Relaxed structures from a DFT study of C on Si's site next to interstitial Na in SiO2 (P3221)

They can include metastable forms, forms that only their symmetry keeps from distorting, and reference structures, such as a clean host or a free molecule. Many lattices were held, and may come from another functional. Learned potentials proposed many of the starting structures, and made any amorphous part.

A supercell with the defect (1 C, 1 Na, 48 O and 23 Si atoms, charge +1), relaxed in r2SCAN:
73
Lattice="0 -8.5203 -5.416 0 8.5203 -5.416 9.8384 0 -5.416" pbc="T T T"
O 8.078 0.643 -13.728
O 8.864 3.149 -13.31
O 6.308 -1.221 -13.216
Si 9.822 4.283 -12.674
Si 9.452 -4.288 -12.648
Si 7.149 -0.003 -12.584
O 6.138 1.147 -12.062
O 8.6 -3.115 -11.965
O 8.879 5.422 -12.026
O 3.231 -0.692 -11.389
O 8.066 -0.588 -11.379
Si 6.12 2.338 -10.978
Si 3.731 -2.088 -10.751
Si 8.617 -1.991 -10.791
Si 8.704 6.504 -10.841
O 7.585 2.476 -10.331
O 2.562 2.552 -10.304
O 7.694 -6.001 -10.185
O 5.175 -1.903 -10.057
O 5.06 1.957 -9.83
O 7.678 5.974 -9.704
O 2.708 -2.584 -9.596
O 7.683 -2.525 -9.587
O 0.228 1.559 -9.619
Si 8.558 2.025 -9.124
Si 3.62 2.097 -9.134
Si 8.642 -6.535 -8.985
Si 6.251 6.231 -9.003
Si 3.881 -6.322 -8.867
Si 1.271 -2.259 -8.941
Si 6.231 -2.336 -8.921
O 3.133 0.694 -8.514
O 8.074 0.655 -8.414
O 5.646 4.853 -8.436
O 5.856 -3.809 -8.281
O 0.776 -3.623 -8.177
O 8.51 3.224 -8.029
O 3.711 3.176 -7.936
O 6.292 -1.203 -7.777
O 1.388 -1.123 -7.795
O 4.074 -5.12 -7.739
C 5.032 -4.196 -7.269
Si 4.722 4.243 -7.257
Si 2.379 0.033 -7.246
Si 7.229 -0.016 -7.203
O 4.269 -3.091 -6.808
O 1.264 -7.592 -6.571
Na 2.418 -4.211 -6.519
O 6.281 1.089 -6.515
O 3.812 5.366 -6.544
O 1.57 1.132 -6.397
O 3.477 -0.649 -6.274
O 5.75 -4.721 -6.222
O 0.464 -5.122 -6.11
O 8.222 -0.621 -6.077
O 5.687 3.6 -6.135
O 0.91 3.658 -6.088
Si 3.978 -2.007 -5.597
Si 1.103 -6.466 -5.436
Si 6.234 2.269 -5.417
Si 1.362 2.314 -5.315
O 0.287 -1.803 -4.826
O 2.749 -2.664 -4.717
O 5.259 -1.693 -4.716
O 0.279 6.741 -4.688
O 2.724 2.639 -4.491
O 0.224 1.849 -4.261
O 5.245 1.864 -4.208
Si 1.431 -2.295 -3.794
O 0.936 -3.618 -3.01
O 1.764 -1.126 -2.745
O 3.423 0.893 -2.643
Si 2.424 -0.021 -1.781

A supercell with the defect (1 C, 1 Na, 48 O and 23 Si atoms, charge +1), relaxed in HSE06:
73
Lattice="0 -8.5203 -5.416 0 8.5203 -5.416 9.8384 0 -5.416" pbc="T T T"
O 8.086 0.666 -13.707
O 8.887 3.166 -13.33
O 6.33 -1.214 -13.23
Si 9.458 -4.288 -12.651
Si 7.16 -0.004 -12.581
O 8.616 -3.124 -11.95
O 6.14 1.127 -12.047
O 8.905 5.413 -12.015
O 3.241 -0.705 -11.402
O 8.075 -0.599 -11.385
Si 6.109 2.325 -10.978
Si 3.725 -2.096 -10.75
Si 8.617 -1.996 -10.786
Si 8.702 6.498 -10.843
O 2.545 2.549 -10.295
O 7.563 2.473 -10.32
O 7.675 -5.997 -10.17
O 5.159 -1.913 -10.044
O 5.038 1.95 -9.844
O 7.659 5.966 -9.729
O 2.688 -2.577 -9.606
O 7.67 -2.523 -9.596
O 0.209 1.554 -9.639
Si 8.549 2.034 -9.125
Si 3.61 2.101 -9.136
Si 8.64 -6.524 -8.987
Si 6.248 6.235 -9.007
Si 3.877 -6.315 -8.864
Si 1.262 -2.251 -8.937
Si 6.226 -2.333 -8.919
O 3.123 0.708 -8.505
O 8.078 0.671 -8.403
O 5.645 4.867 -8.425
O 5.865 -3.795 -8.261
O 0.776 -3.612 -8.171
O 3.717 3.185 -7.95
O 8.514 3.24 -8.044
O 4.082 -5.101 -7.758
O 6.295 -1.189 -7.793
O 1.394 -1.118 -7.795
C 5.036 -4.198 -7.266
Si 4.724 4.242 -7.258
Si 0.006 4.285 -7.262
Si 2.386 0.03 -7.242
Si 7.235 -0.015 -7.206
O 4.281 -3.109 -6.787
O 1.277 -7.604 -6.566
Na 2.42 -4.217 -6.52
O 6.292 1.078 -6.501
O 3.813 5.35 -6.53
O 1.588 1.112 -6.371
O 3.494 -0.662 -6.297
O 5.746 -4.745 -6.235
O 0.467 -5.141 -6.131
O 8.226 -0.637 -6.094
O 0.928 3.637 -6.106
O 5.686 3.583 -6.15
Si 3.978 -2.011 -5.598
Si 1.099 -6.475 -5.442
Si 6.228 2.262 -5.417
Si 1.36 2.305 -5.311
O 0.277 -1.8 -4.807
O 2.739 -2.651 -4.73
O 5.242 -1.69 -4.702
O 0.256 6.749 -4.665
O 2.705 2.635 -4.469
O 0.206 1.853 -4.277
O 5.225 1.863 -4.223
Si 1.435 -2.282 -3.794
O 0.957 -3.598 -2.998
O 1.785 -1.109 -2.762
O 3.435 0.91 -2.624
Si 2.437 -0.02 -1.783

A supercell with the defect (1 C, 1 Na, 48 O and 23 Si atoms, charge +1), relaxed in PBEsol:
73
Lattice="0 -8.5203 -5.416 0 8.5203 -5.416 9.8384 0 -5.416" pbc="T T T"
O 8.063 0.622 -13.752
O 8.836 3.139 -13.287
O 6.295 -1.246 -13.186
Si 9.81 4.284 -12.676
Si 9.434 -4.289 -12.65
Si 7.139 -0.006 -12.582
O 6.115 1.151 -12.074
O 8.575 -3.101 -11.983
O 8.865 5.444 -12.048
O 3.221 -0.667 -11.364
O 8.072 -0.563 -11.365
Si 6.126 2.341 -10.976
Si 3.73 -2.081 -10.753
Si 8.621 -1.982 -10.793
Si 8.705 6.515 -10.839
O 7.61 2.475 -10.352
O 2.576 2.557 -10.316
O 7.714 -5.988 -10.208
O 5.191 -1.9 -10.077
O 5.081 1.95 -9.806
O 7.706 5.955 -9.68
O 2.722 -2.6 -9.583
O 7.704 -2.527 -9.571
O 0.245 1.553 -9.594
Si 8.564 2.013 -9.123
Si 3.623 2.089 -9.132
Si 8.638 -6.539 -8.985
Si 6.261 6.219 -8.996
Si 3.893 -6.325 -8.868
Si 1.27 -2.265 -8.946
Si 6.235 -2.341 -8.921
O 3.128 0.67 -8.531
O 5.64 4.826 -8.457
O 8.082 0.625 -8.432
O 5.866 -3.824 -8.286
O 0.761 -3.642 -8.201
O 8.479 3.206 -8.012
O 3.691 3.16 -7.914
O 6.27 -1.207 -7.765
O 1.376 -1.142 -7.774
O 4.081 -5.129 -7.724
C 5.039 -4.196 -7.266
Si 4.709 4.246 -7.257
Si 2.373 0.029 -7.244
Si 7.219 -0.012 -7.206
O 4.274 -3.082 -6.825
O 1.237 -7.58 -6.586
O 3.788 5.389 -6.573
Na 2.411 -4.196 -6.533
O 6.264 1.117 -6.549
O 1.555 1.141 -6.409
O 3.483 -0.632 -6.259
O 5.754 -4.704 -6.207
O 0.455 -5.103 -6.092
O 8.204 -0.598 -6.051
O 5.674 3.632 -6.107
O 0.902 3.679 -6.072
Si 3.994 -2.003 -5.595
Si 1.101 -6.458 -5.431
Si 6.238 2.28 -5.422
Si 1.368 2.323 -5.313
O 0.309 -1.799 -4.851
O 2.773 -2.674 -4.703
O 5.292 -1.677 -4.726
O 0.299 6.764 -4.709
O 2.747 2.657 -4.508
O 0.248 1.845 -4.234
O 5.27 1.844 -4.197
Si 1.435 -2.306 -3.796
O 0.93 -3.645 -3.031
O 1.743 -1.141 -2.725
O 3.418 0.88 -2.657
Si 2.41 -0.018 -1.776

A supercell with the defect (1 C, 1 Na, 48 O and 23 Si atoms, charge +1), relaxed in RPBE:
73
Lattice="0 -8.5203 -5.416 0 8.5203 -5.416 9.8384 0 -5.416" pbc="T T T"
O 8.056 0.591 -13.777
O 8.804 3.117 -13.261
O 6.278 -1.262 -13.157
Si 9.781 4.281 -12.673
Si 9.429 -4.291 -12.649
Si 7.138 -0.011 -12.581
O 6.114 1.156 -12.079
O 8.832 5.457 -12.065
O 8.567 -3.09 -11.996
O 3.228 -0.638 -11.361
O 8.09 -0.544 -11.361
Si 6.141 2.341 -10.968
Si 3.735 -2.066 -10.762
Si 8.634 -1.974 -10.797
Si 8.7 6.526 -10.842
O 7.64 2.481 -10.363
O 2.597 2.547 -10.314
O 7.725 -5.986 -10.217
O 5.21 -1.89 -10.102
O 5.113 1.933 -9.781
O 7.718 5.955 -9.664
O 2.736 -2.596 -9.579
O 7.725 -2.528 -9.565
O 0.261 1.552 -9.572
Si 8.581 2.004 -9.121
Si 3.641 2.069 -9.119
Si 8.635 -6.551 -8.983
Si 1.269 -2.267 -8.957
Si 6.262 6.218 -8.988
Si 3.895 -6.337 -8.887
Si 6.242 -2.337 -8.931
O 3.151 0.639 -8.525
O 5.635 4.812 -8.472
O 8.102 0.6 -8.448
O 5.874 -3.831 -8.295
O 0.754 -3.658 -8.224
O 8.47 3.189 -7.995
O 3.688 3.14 -7.892
O 6.257 -1.199 -7.772
O 1.357 -1.149 -7.769
O 4.078 -5.146 -7.72
C 5.042 -4.195 -7.265
Si 4.703 4.249 -7.254
Si 2.358 0.027 -7.239
Si 7.215 -0.003 -7.216
O 4.271 -3.063 -6.83
O 1.222 -7.563 -6.594
O 6.255 1.149 -6.59
O 3.77 5.405 -6.594
Na 2.407 -4.183 -6.538
O 1.52 1.16 -6.441
O 5.758 -4.692 -6.189
O 3.451 -0.616 -6.213
O 0.45 -5.086 -6.068
O 0.88 3.705 -6.052
O 5.674 3.664 -6.084
O 8.189 -0.576 -6.037
Si 3.995 -1.994 -5.574
Si 1.107 -6.451 -5.419
Si 6.241 2.29 -5.431
Si 1.369 2.335 -5.321
O 0.332 -1.792 -4.869
O 2.795 -2.688 -4.659
O 5.306 -1.652 -4.723
O 0.313 6.773 -4.736
O 2.771 2.673 -4.546
O 0.278 1.837 -4.212
O 5.281 1.817 -4.205
Si 1.43 -2.319 -3.783
O 0.903 -3.675 -3.048
O 1.694 -1.165 -2.682
O 3.394 0.852 -2.708
Si 2.392 -0.017 -1.779
